Relaxed surfaces of Nb5Se8 (C2/m)

Miller indices refer to the conventional cell with roughly a = 27.4 Å, b = 3.4 Å, c = 6.1 Å, beta = 101.7°. A slab's termination, or an adsorbate's site, needn't be the most stable one. Unless it was free, the lattice is the bulk crystal's, which may come from another functional.

A (100) slab with N added as an adsorbate (1 N, 10 Nb and 16 Se atoms), relaxed in RPBE with the first 18 atoms held:
27
Lattice="6.0402 0 0 0 6.8718 0 0 0 24.8747" pbc="T T F"
Se 4.108 0 6.095
Se 1.077 1.718 6.139
Se 4.108 3.436 6.095
Se 1.077 5.154 6.139
Nb 0.031 0 7.815
Nb 3.133 1.718 7.81
Nb 0.031 3.436 7.815
Nb 3.133 5.154 7.81
Se 4.066 0 9.546
Se 1.133 1.718 9.538
Se 4.066 3.436 9.546
Se 1.133 5.154 9.538
Nb 0 0 11.187
Nb 0 3.436 11.187
Se 1.974 0 12.829
Se 4.907 1.718 12.837
Se 1.974 3.436 12.829
Se 4.907 5.154 12.837
Nb 5.982 3.452 14.549
Nb 5.983 6.855 14.549
Nb 2.909 1.719 14.602
Nb 2.935 5.154 14.587
Se 5.112 1.717 16.217
Se 4.948 5.154 16.275
Se 1.802 3.495 16.379
Se 1.804 6.816 16.377
N 2.657 1.721 16.695

A (100) slab with N added as an adsorbate (1 N, 10 Nb and 16 Se atoms), relaxed in RPBE with the first 18 atoms held:
27
Lattice="6.0402 0 0 0 6.8718 0 0 0 24.8747" pbc="T T F"
Se 4.108 0 6.095
Se 1.077 1.718 6.139
Se 4.108 3.436 6.095
Se 1.077 5.154 6.139
Nb 0.031 0 7.815
Nb 3.133 1.718 7.81
Nb 0.031 3.436 7.815
Nb 3.133 5.154 7.81
Se 4.066 0 9.546
Se 1.133 1.718 9.538
Se 4.066 3.436 9.546
Se 1.133 5.154 9.538
Nb 0 0 11.187
Nb 0 3.436 11.187
Se 1.974 0 12.829
Se 4.907 1.718 12.837
Se 1.974 3.436 12.829
Se 4.907 5.154 12.837
Nb 6.005 3.436 14.631
Nb 0.043 0 14.727
Nb 2.897 1.688 14.679
Nb 2.897 5.183 14.679
N 4.056 0 14.786
Se 5.034 1.848 16.397
Se 1.95 3.436 16.362
Se 5.034 5.024 16.397
Se 1.835 0 16.528

A (100) slab (10 Nb and 16 Se atoms), relaxed in RPBE with the first 18 atoms held:
26
Lattice="6.0402 0 0 0 6.8718 0 0 0 24.8747" pbc="T T F"
Se 4.108 0 6.095
Se 1.077 1.718 6.139
Se 4.108 3.436 6.095
Se 1.077 5.154 6.139
Nb 0.031 0 7.815
Nb 3.133 1.718 7.81
Nb 0.031 3.436 7.815
Nb 3.133 5.154 7.81
Se 4.066 0 9.546
Se 1.133 1.718 9.538
Se 4.066 3.436 9.546
Se 1.133 5.154 9.538
Nb 0 0 11.187
Nb 0 3.436 11.187
Se 1.974 0 12.829
Se 4.907 1.718 12.837
Se 1.974 3.436 12.829
Se 4.907 5.154 12.837
Nb 6.009 0 14.56
Nb 2.907 1.718 14.567
Nb 6.009 3.436 14.56
Nb 2.903 5.154 14.567
Se 4.964 1.718 16.236
Se 4.961 5.154 16.235
Se 1.931 0.001 16.282
Se 1.931 3.435 16.282

A (100) slab with H added as an adsorbate (1 H, 10 Nb and 16 Se atoms), relaxed in RPBE with the first 14 atoms held:
27
Lattice="6.0402 0 0 0 6.8718 0 0 0 24.8747" pbc="T T F"
Se 4.108 0 6.095
Se 1.077 1.718 6.139
Se 4.108 3.436 6.095
Se 1.077 5.154 6.139
Nb 0.031 0 7.815
Nb 3.133 1.718 7.81
Nb 0.031 3.436 7.815
Nb 3.133 5.154 7.81
Se 4.066 0 9.546
Se 1.133 1.718 9.538
Se 4.066 3.436 9.546
Se 1.133 5.154 9.538
Nb 0 0 11.187
Nb 0 3.436 11.187
Se 1.992 0.005 12.889
Se 4.926 1.72 12.914
Se 1.974 3.443 12.906
Se 4.93 5.151 12.908
Nb 2.901 1.725 14.626
Nb 6.029 3.435 14.643
Nb 2.918 5.162 14.625
Nb 0.011 6.869 14.613
Se 4.964 5.197 16.302
Se 4.901 1.581 16.372
Se 1.988 3.45 16.354
Se 1.945 6.87 16.352
H 5.667 3.053 16.492

A (100) slab with H added as an adsorbate (1 H, 10 Nb and 16 Se atoms), relaxed in RPBE with the first 14 atoms held:
27
Lattice="6.0402 0 0 0 6.8718 0 0 0 24.8747" pbc="T T F"
Se 4.108 0 6.095
Se 1.077 1.718 6.139
Se 4.108 3.436 6.095
Se 1.077 5.154 6.139
Nb 0.031 0 7.815
Nb 3.133 1.718 7.81
Nb 0.031 3.436 7.815
Nb 3.133 5.154 7.81
Se 4.066 0 9.546
Se 1.133 1.718 9.538
Se 4.066 3.436 9.546
Se 1.133 5.154 9.538
Nb 0 0 11.187
Nb 0 3.436 11.187
Se 2.002 0.005 12.87
Se 4.915 1.718 12.879
Se 2.002 3.43 12.87
Se 4.948 5.154 12.953
Nb 0.038 0.071 14.607
Nb 2.926 1.717 14.617
Nb 0.038 3.365 14.607
Nb 2.858 5.153 14.614
Se 4.987 5.154 16.147
Se 4.983 1.717 16.303
Se 1.959 0.015 16.352
Se 1.959 3.42 16.352
H 5.038 5.154 17.64

A (100) slab with H added as an adsorbate (1 H, 10 Nb and 16 Se atoms), relaxed in RPBE with the first 14 atoms held:
27
Lattice="6.0402 0 0 0 6.8718 0 0 0 24.8747" pbc="T T F"
Se 4.108 0 6.095
Se 1.077 1.718 6.139
Se 4.108 3.436 6.095
Se 1.077 5.154 6.139
Nb 0.031 0 7.815
Nb 3.133 1.718 7.81
Nb 0.031 3.436 7.815
Nb 3.133 5.154 7.81
Se 4.066 0 9.546
Se 1.133 1.718 9.538
Se 4.066 3.436 9.546
Se 1.133 5.154 9.538
Nb 0 0 11.187
Nb 0 3.436 11.187
Se 1.987 0 12.892
Se 4.926 1.717 12.908
Se 1.977 3.436 12.903
Se 4.926 5.154 12.908
Nb 0.008 0 14.618
Nb 2.907 1.714 14.625
Nb 6.027 3.436 14.636
Nb 2.907 5.158 14.625
Se 4.929 1.645 16.336
Se 1.975 3.436 16.345
Se 4.929 5.227 16.336
Se 1.944 0 16.355
H 5.459 3.436 16.455

A (100) slab with H added as an adsorbate (1 H, 10 Nb and 16 Se atoms), relaxed in RPBE with the first 14 atoms held:
27
Lattice="6.0402 0 0 0 6.8718 0 0 0 24.8747" pbc="T T F"
Se 4.108 0 6.095
Se 1.077 1.718 6.139
Se 4.108 3.436 6.095
Se 1.077 5.154 6.139
Nb 0.031 0 7.815
Nb 3.133 1.718 7.81
Nb 0.031 3.436 7.815
Nb 3.133 5.154 7.81
Se 4.066 0 9.546
Se 1.133 1.718 9.538
Se 4.066 3.436 9.546
Se 1.133 5.154 9.538
Nb 0 0 11.187
Nb 0 3.436 11.187
Se 4.856 1.718 12.854
Se 1.985 3.476 12.883
Se 4.927 5.153 12.906
Se 1.985 6.835 12.882
Nb 6.005 0.004 14.618
H 0.922 1.72 14.557
Nb 2.889 1.72 14.632
Nb 6.003 3.433 14.618
Nb 2.928 5.155 14.633
Se 4.925 1.717 16.313
Se 4.981 5.155 16.301
Se 1.937 3.459 16.366
Se 1.938 6.852 16.366

A (100) slab with Cl added as an adsorbate (1 Cl, 10 Nb and 16 Se atoms), relaxed in RPBE with the first 14 atoms held:
27
Lattice="6.0402 0 0 0 6.8718 0 0 0 24.8747" pbc="T T F"
Se 4.108 0 6.095
Se 1.077 1.718 6.139
Se 4.108 3.436 6.095
Se 1.077 5.154 6.139
Nb 0.031 0 7.815
Nb 3.133 1.718 7.81
Nb 0.031 3.436 7.815
Nb 3.133 5.154 7.81
Se 4.066 0 9.546
Se 1.133 1.718 9.538
Se 4.066 3.436 9.546
Se 1.133 5.154 9.538
Nb 0 0 11.187
Nb 0 3.436 11.187
Se 1.989 0.006 12.891
Se 4.919 1.718 12.891
Se 1.989 3.43 12.891
Se 4.938 5.154 12.928
Nb 0.009 0.043 14.634
Nb 2.924 1.718 14.634
Nb 0.009 3.393 14.634
Nb 2.873 5.154 14.637
Se 4.967 5.154 16.17
Se 4.968 1.718 16.309
Se 1.948 0.021 16.361
Se 1.948 3.415 16.361
Cl 5.019 5.154 18.485

A (100) slab (10 Nb and 16 Se atoms), relaxed in RPBE with the first 14 atoms held:
26
Lattice="6.0402 0 0 0 6.8718 0 0 0 24.8747" pbc="T T F"
Se 4.108 0 6.095
Se 1.077 1.718 6.139
Se 4.108 3.436 6.095
Se 1.077 5.154 6.139
Nb 0.031 0 7.815
Nb 3.133 1.718 7.81
Nb 0.031 3.436 7.815
Nb 3.133 5.154 7.81
Se 4.066 0 9.546
Se 1.133 1.718 9.538
Se 4.066 3.436 9.546
Se 1.133 5.154 9.538
Nb 0 0 11.187
Nb 0 3.436 11.187
Se 1.954 -0.001 12.894
Se 4.907 1.718 12.884
Se 1.954 3.436 12.894
Se 4.907 5.154 12.885
Nb 5.994 0 14.61
Nb 2.9 1.718 14.615
Nb 5.994 3.436 14.61
Nb 2.901 5.154 14.616
Se 1.92 0 16.329
Se 4.953 1.718 16.285
Se 1.92 3.436 16.329
Se 4.955 5.154 16.286

A (100) slab with H added as an adsorbate (1 H, 10 Nb and 16 Se atoms), relaxed in r2SCAN with the first 14 atoms held:
27
Lattice="6.0402 0 0 0 6.8718 0 0 0 24.8221" pbc="T T F"
Se 4.099 0 6.125
Se 4.099 3.436 6.125
Se 1.072 1.718 6.168
Se 1.072 5.154 6.168
Nb 0.021 0 7.81
Nb 3.127 1.718 7.81
Nb 0.021 3.436 7.81
Nb 3.127 5.154 7.81
Se 4.06 0 9.512
Se 1.117 1.718 9.499
Se 4.06 3.436 9.512
Se 1.117 5.154 9.499
Nb 0 0 11.161
Nb 0 3.436 11.161
Se 2.015 3.442 12.804
Se 4.929 5.154 12.828
Se 2.015 6.866 12.804
Se 4.96 1.718 12.898
Nb 2.875 1.718 14.518
Nb 0.051 3.506 14.521
Nb 2.939 5.154 14.523
Nb 0.051 6.801 14.521
Se 4.998 1.718 16.043
Se 1.977 3.449 16.23
Se 4.991 5.154 16.188
Se 1.977 6.858 16.23
H 5.037 1.719 17.517

A (100) slab with H added as an adsorbate (1 H, 10 Nb and 16 Se atoms), relaxed in r2SCAN with the first 14 atoms held:
27
Lattice="6.0402 0 0 0 6.8718 0 0 0 24.8221" pbc="T T F"
Se 4.099 0 6.125
Se 4.099 3.436 6.125
Se 1.072 1.718 6.168
Se 1.072 5.154 6.168
Nb 0.021 0 7.81
Nb 3.127 1.718 7.81
Nb 0.021 3.436 7.81
Nb 3.127 5.154 7.81
Se 4.06 0 9.512
Se 1.117 1.718 9.499
Se 4.06 3.436 9.512
Se 1.117 5.154 9.499
Nb 0 0 11.161
Nb 0 3.436 11.161
Se 2.003 0.005 12.825
Se 1.989 3.445 12.838
Se 4.936 1.719 12.864
Se 4.94 5.154 12.853
Nb 2.907 1.727 14.535
Nb 2.929 5.162 14.534
Nb 0.024 6.868 14.529
Nb 0.002 3.44 14.55
Se 1.991 3.449 16.233
Se 4.974 5.188 16.186
Se 1.958 6.87 16.231
Se 4.906 1.58 16.266
H 5.651 3.009 16.401

A (100) slab with H added as an adsorbate (1 H, 10 Nb and 16 Se atoms), relaxed in r2SCAN with the first 14 atoms held:
27
Lattice="6.0402 0 0 0 6.8718 0 0 0 24.8221" pbc="T T F"
Se 4.099 0 6.125
Se 4.099 3.436 6.125
Se 1.072 1.718 6.168
Se 1.072 5.154 6.168
Nb 0.021 0 7.81
Nb 3.127 1.718 7.81
Nb 0.021 3.436 7.81
Nb 3.127 5.154 7.81
Se 4.06 0 9.512
Se 1.117 1.718 9.499
Se 4.06 3.436 9.512
Se 1.117 5.154 9.499
Nb 0 0 11.161
Nb 0 3.436 11.161
Se 2 0 12.829
Se 1.993 3.436 12.837
Se 4.938 1.716 12.857
Se 4.938 5.155 12.857
Nb 0.024 0 14.536
Nb 2.92 1.715 14.535
Nb 0.003 3.436 14.548
Nb 2.92 5.156 14.535
Se 1.962 0 16.238
Se 4.943 1.656 16.224
Se 1.985 3.436 16.227
Se 4.943 5.216 16.224
H 5.462 3.436 16.356

A (100) slab with H added as an adsorbate (1 H, 10 Nb and 16 Se atoms), relaxed in r2SCAN with the first 14 atoms held:
27
Lattice="6.0402 0 0 0 6.8718 0 0 0 24.8221" pbc="T T F"
Se 4.099 0 6.125
Se 4.099 3.436 6.125
Se 1.072 1.718 6.168
Se 1.072 5.154 6.168
Nb 0.021 0 7.81
Nb 3.127 1.718 7.81
Nb 0.021 3.436 7.81
Nb 3.127 5.154 7.81
Se 4.06 0 9.512
Se 1.117 1.718 9.499
Se 4.06 3.436 9.512
Se 1.117 5.154 9.499
Nb 0 0 11.161
Nb 0 3.436 11.161
Se 4.867 1.718 12.806
Se 1.996 3.472 12.822
Se 1.996 6.837 12.822
Se 4.938 5.154 12.853
Nb 6.013 0.005 14.538
H 0.932 1.718 14.477
Nb 2.896 1.719 14.544
Nb 6.012 3.431 14.538
Nb 2.942 5.155 14.543
Se 4.929 1.718 16.204
Se 1.949 3.461 16.248
Se 4.987 5.154 16.191
Se 1.949 6.848 16.249

A (100) slab with Cl added as an adsorbate (1 Cl, 10 Nb and 16 Se atoms), relaxed in r2SCAN with the first 14 atoms held:
27
Lattice="6.0402 0 0 0 6.8718 0 0 0 24.8221" pbc="T T F"
Se 4.099 0 6.125
Se 4.099 3.436 6.125
Se 1.072 1.718 6.168
Se 1.072 5.154 6.168
Nb 0.021 0 7.81
Nb 3.127 1.718 7.81
Nb 0.021 3.436 7.81
Nb 3.127 5.154 7.81
Se 4.06 0 9.512
Se 1.117 1.718 9.499
Se 4.06 3.436 9.512
Se 1.117 5.154 9.499
Nb 0 0 11.161
Nb 0 3.436 11.161
Se 2.007 0.006 12.814
Se 4.921 1.718 12.827
Se 2.007 3.429 12.814
Se 4.947 5.154 12.877
Nb 0.032 0.057 14.535
Nb 2.932 1.717 14.538
Nb 0.032 3.378 14.535
Nb 2.872 5.153 14.535
Se 4.981 5.153 16.025
Se 1.962 0.015 16.238
Se 4.978 1.718 16.19
Se 1.962 3.419 16.239
Cl 5.052 5.143 18.254

A (100) slab (10 Nb and 16 Se atoms), relaxed in r2SCAN with the first 14 atoms held:
26
Lattice="6.0402 0 0 0 6.8718 0 0 0 24.8221" pbc="T T F"
Se 4.099 0 6.125
Se 4.099 3.436 6.125
Se 1.072 1.718 6.168
Se 1.072 5.154 6.168
Nb 0.021 0 7.81
Nb 3.127 1.718 7.81
Nb 0.021 3.436 7.81
Nb 3.127 5.154 7.81
Se 4.06 0 9.512
Se 1.117 1.718 9.499
Se 4.06 3.436 9.512
Se 1.117 5.154 9.499
Nb 0 0 11.161
Nb 0 3.436 11.161
Se 4.927 1.718 12.841
Se 1.977 3.436 12.834
Se 4.928 5.154 12.842
Se 1.977 6.871 12.834
Nb 6.018 0 14.532
Nb 2.914 1.717 14.53
Nb 6.018 3.436 14.531
Nb 2.916 5.153 14.531
Se 4.968 1.718 16.173
Se 1.941 3.435 16.216
Se 4.969 5.153 16.173
Se 1.942 6.871 16.215

A (100) slab with H added as an adsorbate (1 H, 10 Nb and 16 Se atoms), relaxed in RPBE with the first 18 atoms held:
27
Lattice="6.0402 0 0 0 6.8718 0 0 0 24.8747" pbc="T T F"
Se 4.108 0 6.095
Se 1.077 1.718 6.139
Se 4.108 3.436 6.095
Se 1.077 5.154 6.139
Nb 0.031 0 7.815
Nb 3.133 1.718 7.81
Nb 0.031 3.436 7.815
Nb 3.133 5.154 7.81
Se 4.066 0 9.546
Se 1.133 1.718 9.538
Se 4.066 3.436 9.546
Se 1.133 5.154 9.538
Nb 0 0 11.187
Nb 0 3.436 11.187
Se 1.974 0 12.829
Se 4.907 1.718 12.837
Se 1.974 3.436 12.829
Se 4.907 5.154 12.837
Nb 2.889 1.721 14.564
Nb 6.021 3.435 14.577
Nb 2.904 5.157 14.564
Nb 6.035 6.868 14.555
Se 4.952 5.191 16.24
Se 4.887 1.579 16.311
Se 1.975 3.445 16.292
Se 1.933 6.866 16.291
H 5.654 3.048 16.431

A (100) slab with H added as an adsorbate (1 H, 10 Nb and 16 Se atoms), relaxed in RPBE with the first 18 atoms held:
27
Lattice="6.0402 0 0 0 6.8718 0 0 0 24.8747" pbc="T T F"
Se 4.108 0 6.095
Se 1.077 1.718 6.139
Se 4.108 3.436 6.095
Se 1.077 5.154 6.139
Nb 0.031 0 7.815
Nb 3.133 1.718 7.81
Nb 0.031 3.436 7.815
Nb 3.133 5.154 7.81
Se 4.066 0 9.546
Se 1.133 1.718 9.538
Se 4.066 3.436 9.546
Se 1.133 5.154 9.538
Nb 0 0 11.187
Nb 0 3.436 11.187
Se 1.974 0 12.829
Se 4.907 1.718 12.837
Se 1.974 3.436 12.829
Se 4.907 5.154 12.837
Nb 6.036 0 14.558
Nb 2.896 1.715 14.564
Nb 6.019 3.436 14.577
Nb 2.896 5.156 14.564
Se 1.935 0 16.293
Se 4.922 1.647 16.275
Se 1.967 3.436 16.285
Se 4.922 5.225 16.275
H 5.472 3.436 16.398

A (100) slab with H added as an adsorbate (1 H, 10 Nb and 16 Se atoms), relaxed in RPBE with the first 18 atoms held:
27
Lattice="6.0402 0 0 0 6.8718 0 0 0 24.8747" pbc="T T F"
Se 4.108 0 6.095
Se 1.077 1.718 6.139
Se 4.108 3.436 6.095
Se 1.077 5.154 6.139
Nb 0.031 0 7.815
Nb 3.133 1.718 7.81
Nb 0.031 3.436 7.815
Nb 3.133 5.154 7.81
Se 4.066 0 9.546
Se 1.133 1.718 9.538
Se 4.066 3.436 9.546
Se 1.133 5.154 9.538
Nb 0 0 11.187
Nb 0 3.436 11.187
Se 1.974 0 12.829
Se 4.907 1.718 12.837
Se 1.974 3.436 12.829
Se 4.907 5.154 12.837
H 0.928 1.718 14.524
Nb 2.896 1.718 14.595
Nb 6.009 3.443 14.583
Nb 2.915 5.154 14.573
Nb 6.009 6.865 14.583
Se 4.934 1.718 16.279
Se 1.943 3.462 16.323
Se 4.966 5.154 16.258
Se 1.943 6.846 16.323

A (100) slab with S added as an adsorbate (10 Nb, 1 S and 16 Se atoms), relaxed in r2SCAN with the first 14 atoms held:
27
Lattice="6.0402 0 0 0 6.8718 0 0 0 24.8221" pbc="T T F"
Se 4.099 0 6.125
Se 4.099 3.436 6.125
Se 1.072 1.718 6.168
Se 1.072 5.154 6.168
Nb 0.021 0 7.81
Nb 3.127 1.718 7.81
Nb 0.021 3.436 7.81
Nb 3.127 5.154 7.81
Se 4.06 0 9.512
Se 1.117 1.718 9.499
Se 4.06 3.436 9.512
Se 1.117 5.154 9.499
Nb 0 0 11.161
Nb 0 3.436 11.161
Se 2.01 3.442 12.797
Se 4.923 5.153 12.817
Se 2.01 6.864 12.797
Se 4.96 1.717 12.897
Nb 2.873 1.717 14.509
Nb 0.045 3.499 14.515
Nb 2.92 5.153 14.525
Nb 0.045 6.806 14.514
Se 4.992 1.716 16.088
Se 1.966 3.435 16.23
Se 4.989 5.153 16.179
Se 1.966 6.871 16.229
S 5.018 1.712 18.179

A (100) slab with N added as an adsorbate (1 N, 10 Nb and 16 Se atoms), relaxed in r2SCAN with the first 14 atoms held:
27
Lattice="6.0402 0 0 0 6.8718 0 0 0 24.8221" pbc="T T F"
Se 4.099 0 6.125
Se 4.099 3.436 6.125
Se 1.072 1.718 6.168
Se 1.072 5.154 6.168
Nb 0.021 0 7.81
Nb 3.127 1.718 7.81
Nb 0.021 3.436 7.81
Nb 3.127 5.154 7.81
Se 4.06 0 9.512
Se 1.117 1.718 9.499
Se 4.06 3.436 9.512
Se 1.117 5.154 9.499
Nb 0 0 11.161
Nb 0 3.436 11.161
Se 4.879 5.154 12.806
Se 1.98 0.002 12.898
Se 4.92 1.717 12.869
Se 1.979 3.436 12.897
Nb 5.963 3.46 14.534
Nb 5.966 6.847 14.535
Nb 2.918 1.72 14.617
Nb 2.939 5.154 14.589
Se 5.099 1.717 16.174
Se 4.941 5.153 16.238
Se 1.777 3.477 16.344
Se 1.78 6.834 16.343
N 2.58 1.722 16.68

A (100) slab with N added as an adsorbate (1 N, 10 Nb and 16 Se atoms, net moment 0.2 μB), relaxed in r2SCAN with the first 14 atoms held:
27
Lattice="6.0402 0 0 0 6.8718 0 0 0 24.8221" pbc="T T F"
Se 4.099 0 6.125
Se 4.099 3.436 6.125
Se 1.072 1.718 6.168
Se 1.072 5.154 6.168
Nb 0.021 0 7.81
Nb 3.127 1.718 7.81
Nb 0.021 3.436 7.81
Nb 3.127 5.154 7.81
Se 4.06 0 9.512
Se 1.117 1.718 9.499
Se 4.06 3.436 9.512
Se 1.117 5.154 9.499
Nb 0 0 11.161
Nb 0 3.436 11.161
Se 2.029 0 12.726
Se 4.974 1.724 12.816
Se 4.974 5.147 12.816
Se 1.947 3.436 12.981
Nb 0.042 0 14.476
Nb 2.968 1.586 14.506
Nb 2.968 5.286 14.506
Nb 0.24 3.436 15.076
Se 1.938 0 16.239
Se 4.922 1.515 16.181
Se 4.922 5.356 16.181
Se 2.565 3.436 16.357
N 0.768 3.436 16.834

A (100) slab with N added as an adsorbate (1 N, 10 Nb and 16 Se atoms, net moment 1.5 μB), relaxed in r2SCAN with the first 14 atoms held:
27
Lattice="6.0402 0 0 0 6.8718 0 0 0 24.8221" pbc="T T F"
Se 4.099 0 6.125
Se 4.099 3.436 6.125
Se 1.072 1.718 6.168
Se 1.072 5.154 6.168
Nb 0.021 0 7.81
Nb 3.127 1.718 7.81
Nb 0.021 3.436 7.81
Nb 3.127 5.154 7.81
Se 4.06 0 9.512
Se 1.117 1.718 9.499
Se 4.06 3.436 9.512
Se 1.117 5.154 9.499
Nb 0 0 11.161
Nb 0 3.436 11.161
Se 4.929 1.67 12.778
Se 1.907 3.436 12.797
Se 4.929 5.202 12.778
Se 1.964 0 12.918
Nb 5.993 0 14.603
Nb 2.878 1.751 14.624
Nb 0.013 3.436 14.649
N 4.035 3.436 14.637
Nb 2.878 5.12 14.624
Se 1.941 0 16.296
Se 5.012 1.624 16.316
Se 5.012 5.248 16.316
Se 1.833 3.436 16.419

A (100) slab with OH added as an adsorbate (1 H, 10 Nb, 1 O and 16 Se atoms), relaxed in RPBE with the first 18 atoms held:
28
Lattice="6.0402 0 0 0 6.8718 0 0 0 24.8747" pbc="T T F"
Se 4.108 0 6.095
Se 1.077 1.718 6.139
Se 4.108 3.436 6.095
Se 1.077 5.154 6.139
Nb 0.031 0 7.815
Nb 3.133 1.718 7.81
Nb 0.031 3.436 7.815
Nb 3.133 5.154 7.81
Se 4.066 0 9.546
Se 1.133 1.718 9.538
Se 4.066 3.436 9.546
Se 1.133 5.154 9.538
Nb 0 0 11.187
Nb 0 3.436 11.187
Se 1.974 0 12.829
Se 4.907 1.718 12.837
Se 1.974 3.436 12.829
Se 4.907 5.154 12.837
Nb 0.001 0.054 14.564
Nb 2.906 1.718 14.575
Nb 0.004 3.382 14.566
Nb 2.85 5.154 14.573
Se 4.958 5.157 16.074
Se 1.936 0.017 16.309
Se 4.954 1.72 16.256
Se 1.936 3.417 16.307
O 4.915 5.166 17.941
H 5.771 5.554 18.212

A (100) slab with OH added as an adsorbate (1 H, 10 Nb, 1 O and 16 Se atoms, net moment 0.2 μB), relaxed in RPBE with the first 18 atoms held:
28
Lattice="6.0402 0 0 0 6.8718 0 0 0 24.8747" pbc="T T F"
Se 4.108 0 6.095
Se 1.077 1.718 6.139
Se 4.108 3.436 6.095
Se 1.077 5.154 6.139
Nb 0.031 0 7.815
Nb 3.133 1.718 7.81
Nb 0.031 3.436 7.815
Nb 3.133 5.154 7.81
Se 4.066 0 9.546
Se 1.133 1.718 9.538
Se 4.066 3.436 9.546
Se 1.133 5.154 9.538
Nb 0 0 11.187
Nb 0 3.436 11.187
Se 1.974 0 12.829
Se 4.907 1.718 12.837
Se 1.974 3.436 12.829
Se 4.907 5.154 12.837
Nb 2.839 1.817 14.648
Nb 6.037 3.436 14.605
Nb 2.839 5.055 14.647
Nb 0.091 0 14.682
O 3.96 0 14.713
H 4.001 0 15.712
Se 5.054 1.857 16.394
Se 1.91 3.437 16.393
Se 5.053 5.014 16.394
Se 1.817 0 16.503

A (100) slab with O added as an adsorbate (10 Nb, 1 O and 16 Se atoms), relaxed in RPBE with the first 18 atoms held:
27
Lattice="6.0402 0 0 0 6.8718 0 0 0 24.8747" pbc="T T F"
Se 4.108 0 6.095
Se 1.077 1.718 6.139
Se 4.108 3.436 6.095
Se 1.077 5.154 6.139
Nb 0.031 0 7.815
Nb 3.133 1.718 7.81
Nb 0.031 3.436 7.815
Nb 3.133 5.154 7.81
Se 4.066 0 9.546
Se 1.133 1.718 9.538
Se 4.066 3.436 9.546
Se 1.133 5.154 9.538
Nb 0 0 11.187
Nb 0 3.436 11.187
Se 1.974 0 12.829
Se 4.907 1.718 12.837
Se 1.974 3.436 12.829
Se 4.907 5.154 12.837
Nb 2.859 1.718 14.56
Nb 6.039 3.481 14.562
Nb 2.893 5.155 14.577
Nb 0.001 6.823 14.564
Se 4.962 1.716 16.156
Se 1.935 0 16.31
Se 1.933 3.437 16.308
Se 4.961 5.152 16.257
O 4.966 1.716 17.83

A (100) slab with O added as an adsorbate (10 Nb, 1 O and 16 Se atoms, net moment 0.1 μB), relaxed in RPBE with the first 18 atoms held:
27
Lattice="6.0402 0 0 0 6.8718 0 0 0 24.8747" pbc="T T F"
Se 4.108 0 6.095
Se 1.077 1.718 6.139
Se 4.108 3.436 6.095
Se 1.077 5.154 6.139
Nb 0.031 0 7.815
Nb 3.133 1.718 7.81
Nb 0.031 3.436 7.815
Nb 3.133 5.154 7.81
Se 4.066 0 9.546
Se 1.133 1.718 9.538
Se 4.066 3.436 9.546
Se 1.133 5.154 9.538
Nb 0 0 11.187
Nb 0 3.436 11.187
Se 1.974 0 12.829
Se 4.907 1.718 12.837
Se 1.974 3.436 12.829
Se 4.907 5.154 12.837
Nb 5.991 0.027 14.536
Nb 2.927 1.693 14.551
Nb 2.859 5.195 14.562
Nb 0.036 3.407 14.656
Se 4.948 1.667 16.244
Se 1.845 0.017 16.285
Se 2.092 3.393 16.275
Se 4.659 5.691 16.472
O 5.589 4.164 16.551

A (100) slab with O added as an adsorbate (10 Nb, 1 O and 16 Se atoms, net moment 0.2 μB), relaxed in RPBE with the first 18 atoms held:
27
Lattice="6.0402 0 0 0 6.8718 0 0 0 24.8747" pbc="T T F"
Se 4.108 0 6.095
Se 1.077 1.718 6.139
Se 4.108 3.436 6.095
Se 1.077 5.154 6.139
Nb 0.031 0 7.815
Nb 3.133 1.718 7.81
Nb 0.031 3.436 7.815
Nb 3.133 5.154 7.81
Se 4.066 0 9.546
Se 1.133 1.718 9.538
Se 4.066 3.436 9.546
Se 1.133 5.154 9.538
Nb 0 0 11.187
Nb 0 3.436 11.187
Se 1.974 0 12.829
Se 4.907 1.718 12.837
Se 1.974 3.436 12.829
Se 4.907 5.154 12.837
O 4.005 0 14.628
Nb 6.015 3.436 14.623
Nb 0.021 0 14.721
Nb 2.905 1.724 14.666
Nb 2.905 5.148 14.666
Se 5.042 1.831 16.395
Se 1.948 3.436 16.354
Se 5.042 5.041 16.395
Se 1.852 0 16.491

A (100) slab with CO added as an adsorbate (1 C, 10 Nb, 1 O and 16 Se atoms), relaxed in RPBE with the first 18 atoms held:
28
Lattice="6.0402 0 0 0 6.8718 0 0 0 24.8747" pbc="T T F"
Se 4.108 0 6.095
Se 1.077 1.718 6.139
Se 4.108 3.436 6.095
Se 1.077 5.154 6.139
Nb 0.031 0 7.815
Nb 3.133 1.718 7.81
Nb 0.031 3.436 7.815
Nb 3.133 5.154 7.81
Se 4.066 0 9.546
Se 1.133 1.718 9.538
Se 4.066 3.436 9.546
Se 1.133 5.154 9.538
Nb 0 0 11.187
Nb 0 3.436 11.187
Se 1.974 0 12.829
Se 4.907 1.718 12.837
Se 1.974 3.436 12.829
Se 4.907 5.154 12.837
Nb 6.01 0 14.561
Nb 2.905 1.718 14.566
Nb 6.01 3.436 14.561
Nb 2.905 5.154 14.566
Se 4.964 1.718 16.236
Se 4.964 5.154 16.236
Se 1.931 0 16.283
Se 1.932 3.436 16.283
C 6.033 2.694 20.715
O 0.834 3.462 20.737
